Relaxed structures: Fm-3m LiBr(100) on I41/a CaMoO4(101)

7 cells of LiBr(100) on 3 of CaMoO4(101), with [001] along [010]; the film is strained by −2.0% and −4.3% in the plane and +2.5% along its normal. The learned potential PET-MAD placed the film on the substrate, for up to three pairs of terminations. DFT then relaxed up to 6 Å on each side of the interface, with the rest of the substrate held and the rest of the film rigid, and the same atoms of each slab alone.

The interface (49 Br, 24 Ca, 49 Li, 24 Mo and 96 O atoms), relaxed in r2SCAN+rVV10:
242
Lattice="5.2092 0 0 -2.6046 18.6708 0 0 0 50.4" pbc="T T F"
O 1.528 5.68 6.544
O -1.076 11.903 6.544
O 1.528 18.127 6.544
O 3.224 3.433 6.949
O 0.619 9.657 6.949
O -1.985 15.88 6.949
Ca 2.656 1.229 6.971
Ca 0.052 7.452 6.971
Ca 2.656 13.676 6.971
O 0.702 2.511 7.461
O 3.307 8.735 7.461
O 0.702 14.959 7.461
Mo 2.566 4.871 7.713
Mo -0.039 11.095 7.713
Mo 2.566 17.318 7.713
O 3.959 5.946 8.052
O 1.354 12.169 8.052
O -1.25 18.393 8.052
O 3.961 1.038 8.797
O 1.357 7.262 8.797
O -1.248 13.485 8.797
Mo 0.012 2.276 9.053
Mo 2.616 8.499 9.053
Mo 0.012 14.723 9.053
O 1.731 4.484 9.255
O -0.873 10.707 9.255
O 1.731 16.931 9.255
O 4.386 3.67 9.777
O 1.781 9.893 9.777
O -0.824 16.117 9.777
O 1.32 1.719 10.124
O 3.925 7.942 10.124
O 1.32 14.166 10.124
Ca -0.008 5.879 10.212
Ca 2.596 12.103 10.212
Ca -0.008 18.326 10.212
Ca 2.6 3.356 11.367
Ca -0.005 9.579 11.367
Ca 2.6 15.803 11.367
O 3.952 1.324 11.456
O 1.348 7.548 11.456
O -1.257 13.772 11.456
O 3.404 5.59 11.832
O 0.799 11.813 11.832
O -1.805 18.037 11.832
O 0.799 4.781 12.204
O 3.404 11.005 12.204
O 0.799 17.229 12.204
Mo 0 0.773 12.572
Mo 2.605 6.997 12.572
Mo 0 13.221 12.572
O 1.262 1.987 12.893
O 3.866 8.211 12.893
O 1.262 14.434 12.893
O 3.947 3.217 13.435
O 1.343 9.44 13.435
O -1.262 15.664 13.435
Mo 0 4.43 13.755
Mo 2.605 10.654 13.755
Mo 0 16.877 13.755
O 4.41 0.422 14.124
O 1.805 6.646 14.124
O -0.799 12.87 14.124
O -0.799 5.838 14.496
O 1.805 12.061 14.496
O -0.799 18.285 14.496
Ca 2.605 1.863 14.938
O 1.262 3.886 14.886
Ca 0 8.087 14.938
O -1.343 10.109 14.886
Ca 2.605 14.311 14.938
O 1.262 16.333 14.886
Ca 2.605 5.52 16.121
Ca 0 11.744 16.121
Ca 2.605 17.968 16.121
O 3.947 3.498 16.173
O 1.343 9.722 16.173
O -1.262 15.945 16.173
O 0.799 1.546 16.563
O 3.404 7.77 16.563
O 0.799 13.993 16.563
O 3.404 0.738 16.935
O 0.799 6.961 16.935
O -1.805 13.185 16.935
Mo 0 2.954 17.304
Mo 2.605 9.177 17.304
Mo 0 15.401 17.304
O 1.262 4.167 17.624
O -1.343 10.391 17.624
O 1.262 16.614 17.624
O 3.947 5.397 18.166
O 1.343 11.62 18.166
O -1.262 17.844 18.166
Mo 2.605 0.387 18.486
Mo 0 6.61 18.486
Mo 2.605 12.834 18.486
O 4.41 2.603 18.855
O 1.805 8.826 18.855
O -0.799 15.05 18.855
O 1.805 1.794 19.227
O -0.799 8.018 19.227
O 1.805 14.241 19.227
O 1.266 6.056 19.592
O -1.342 12.298 19.608
O 1.243 18.5 19.626
Ca 2.609 4.037 19.661
Ca 0.022 10.261 19.681
Ca 2.592 16.482 19.696
Ca 0.004 1.492 20.844
Ca 2.626 7.717 20.811
O 3.93 5.659 20.86
O 1.334 11.933 20.936
Ca 0.004 13.935 20.876
O -1.313 18.115 20.943
O 0.818 3.693 21.246
O 3.45 9.953 21.251
O 0.8 16.169 21.353
O 0.892 9.13 21.649
O 3.422 2.858 21.66
O -1.782 15.343 21.89
Mo 0.012 5.117 21.959
Mo 2.629 11.337 22.01
Mo -0.024 17.584 22.051
O 1.261 6.356 22.24
O 3.867 0.121 22.346
O -1.341 12.59 22.323
O 3.894 7.608 22.881
O 1.288 1.42 23.025
O 1.255 13.88 23.069
Mo 2.614 2.61 23.228
Mo 0.048 8.737 23.181
Mo 2.624 14.947 23.426
O 4.449 4.806 23.495
O 1.889 11.047 23.567
O -0.747 17.315 23.623
O 1.889 4.058 23.883
O -0.664 10.161 23.912
Ca 2.612 6.221 24.109
Ca -0.017 12.299 24.218
Ca 2.545 18.666 24.219
O 1.929 16.359 24.274
O 3.753 1.997 24.447
O 1.119 8.006 24.352
O -1.524 14.136 24.6
Li 1.18 16.242 26.116
Li 3.911 2.785 26.195
Li -1.516 13.995 26.563
Br 1.147 13.581 26.741
Br 3.814 5.71 26.809
Br 3.981 0.192 27.007
Br 1.279 2.907 27.023
Br -1.318 11 27.027
Br -1.289 16.444 27.046
Br 1.284 8.29 27.388
Li 3.901 8.387 27.401
Li 1.313 10.9 27.419
Li 1.208 5.551 27.46
Li 1.397 0.332 27.554
Li -1.304 16.26 29.735
Li 1.29 2.934 29.8
Br 3.895 2.961 29.948
Li -1.309 11.07 29.854
Br -1.331 13.659 29.875
Br 1.315 0.305 30.022
Br 1.274 5.601 29.979
Li 1.291 8.332 29.991
Br 3.894 8.296 30.025
Br 1.292 11.03 29.981
Br 1.298 16.323 29.981
Li 3.926 0.273 30.084
Li 3.876 5.561 30.137
Li 1.273 13.748 30.084
Li 1.291 0.309 32.769
Br 3.896 0.309 32.769
Br 1.291 2.976 32.769
Li 3.895 2.976 32.769
Li 1.291 5.644 32.769
Br 3.896 5.644 32.769
Br 1.291 8.311 32.769
Li 3.896 8.311 32.769
Br -1.314 10.978 32.769
Li 1.291 10.978 32.769
Li -1.314 13.645 32.769
Br 1.291 13.645 32.769
Br -1.314 16.312 32.769
Li 1.291 16.312 32.769
Br 1.291 0.309 35.557
Li 3.896 0.309 35.557
Li 1.291 2.976 35.557
Br 3.895 2.976 35.557
Br 1.291 5.644 35.557
Li 3.896 5.644 35.557
Li 1.291 8.311 35.557
Br 3.896 8.311 35.557
Li -1.314 10.978 35.557
Br 1.291 10.978 35.557
Br -1.314 13.645 35.557
Li 1.291 13.645 35.557
Li -1.314 16.312 35.557
Br 1.291 16.312 35.557
Li 1.291 0.309 38.345
Br 3.896 0.309 38.345
Br 1.291 2.976 38.345
Li 3.895 2.976 38.345
Li 1.291 5.644 38.345
Br 3.896 5.644 38.345
Br 1.291 8.311 38.345
Li 3.896 8.311 38.345
Br -1.314 10.978 38.345
Li 1.291 10.978 38.345
Li -1.314 13.645 38.345
Br 1.291 13.645 38.345
Br -1.314 16.312 38.345
Li 1.291 16.312 38.345
Br 1.289 0.309 41.078
Br 3.894 2.976 41.078
Br 1.289 5.643 41.078
Br 3.894 8.31 41.078
Br 1.289 10.978 41.078
Br -1.315 13.645 41.078
Br 1.289 16.312 41.078
Li 3.894 0.314 41.194
Li 1.289 2.981 41.194
Li 3.894 5.648 41.194
Li 1.289 8.315 41.194
Li -1.315 10.982 41.194
Li 1.289 13.65 41.194
Li -1.315 16.317 41.194
Li 1.295 0.31 43.663
Li 3.899 2.978 43.663
Li 1.295 5.645 43.663
Li 3.899 8.312 43.663
Li 1.295 10.979 43.663
Li -1.31 13.647 43.663
Li 1.295 16.314 43.663
Br 3.9 0.306 43.926
Br 1.296 2.974 43.926
Br 3.9 5.641 43.926
Br 1.296 8.308 43.926
Br -1.309 10.975 43.926
Br 1.296 13.643 43.926
Br -1.309 16.31 43.926

The strained slab of Fm-3m LiBr(100) alone (49 Br and 49 Li atoms), relaxed in r2SCAN+rVV10:
98
Lattice="5.2092 0 0 -2.6046 18.6708 0 0 0 30.24" pbc="T T F"
Br 3.907 0.308 6.745
Br 1.308 2.976 6.742
Br 3.905 5.64 6.745
Br 1.299 8.31 6.744
Br -1.305 10.974 6.742
Br -1.302 16.306 6.741
Br 1.304 13.639 6.756
Li 1.295 0.31 7.018
Li 3.91 2.977 7.012
Li 1.3 5.638 7.018
Li 3.9 8.315 7.011
Li 1.293 10.973 7.016
Li -1.305 13.642 7.019
Li 1.299 16.31 7.018
Li 3.903 0.31 9.48
Li 1.302 2.982 9.462
Li 3.907 5.649 9.469
Li 1.305 8.313 9.465
Li -1.302 10.978 9.485
Li 1.298 13.649 9.451
Li -1.303 16.314 9.475
Br 1.305 0.305 9.6
Br 3.906 2.974 9.597
Br 1.302 5.64 9.6
Br 3.91 8.311 9.597
Br 1.302 10.974 9.598
Br -1.303 13.644 9.601
Br 1.303 16.311 9.598
Li 1.301 0.308 12.342
Br 3.905 0.308 12.342
Br 1.301 2.975 12.342
Li 3.905 2.975 12.342
Li 1.301 5.643 12.342
Br 3.905 5.643 12.342
Br 1.301 8.31 12.342
Li 3.905 8.31 12.342
Br -1.304 10.977 12.342
Li 1.301 10.977 12.342
Li -1.304 13.645 12.342
Br 1.301 13.645 12.342
Br -1.304 16.312 12.342
Li 1.301 16.312 12.342
Br 1.301 0.308 15.13
Li 3.905 0.308 15.13
Li 1.301 2.975 15.13
Br 3.905 2.975 15.13
Br 1.301 5.643 15.13
Li 3.905 5.643 15.13
Li 1.301 8.31 15.13
Br 3.905 8.31 15.13
Li -1.304 10.977 15.13
Br 1.301 10.977 15.13
Br -1.304 13.645 15.13
Li 1.301 13.645 15.13
Li -1.304 16.312 15.13
Br 1.301 16.312 15.13
Li 1.301 0.308 17.918
Br 3.905 0.308 17.918
Br 1.301 2.975 17.918
Li 3.905 2.975 17.918
Li 1.301 5.643 17.918
Br 3.905 5.643 17.918
Br 1.301 8.31 17.918
Li 3.905 8.31 17.918
Br -1.304 10.977 17.918
Li 1.301 10.977 17.918
Li -1.304 13.645 17.918
Br 1.301 13.645 17.918
Br -1.304 16.312 17.918
Li 1.301 16.312 17.918
Br 1.299 0.308 20.651
Br 3.903 2.975 20.651
Br 1.299 5.643 20.651
Br 3.903 8.31 20.651
Br 1.299 10.977 20.651
Br -1.306 13.644 20.651
Br 1.299 16.311 20.651
Li 3.904 0.313 20.767
Li 1.299 2.98 20.767
Li 3.904 5.647 20.767
Li 1.299 8.315 20.767
Li -1.305 10.982 20.767
Li 1.299 13.649 20.767
Li -1.306 16.316 20.767
Li 1.304 0.31 23.236
Li 3.909 2.977 23.236
Li 1.304 5.644 23.236
Li 3.909 8.311 23.236
Li 1.304 10.979 23.236
Li -1.3 13.646 23.236
Li 1.304 16.313 23.236
Br 3.91 0.306 23.499
Br 1.305 2.973 23.499
Br 3.91 5.64 23.499
Br 1.305 8.307 23.499
Br -1.299 10.975 23.499
Br 1.305 13.642 23.499
Br -1.299 16.309 23.499
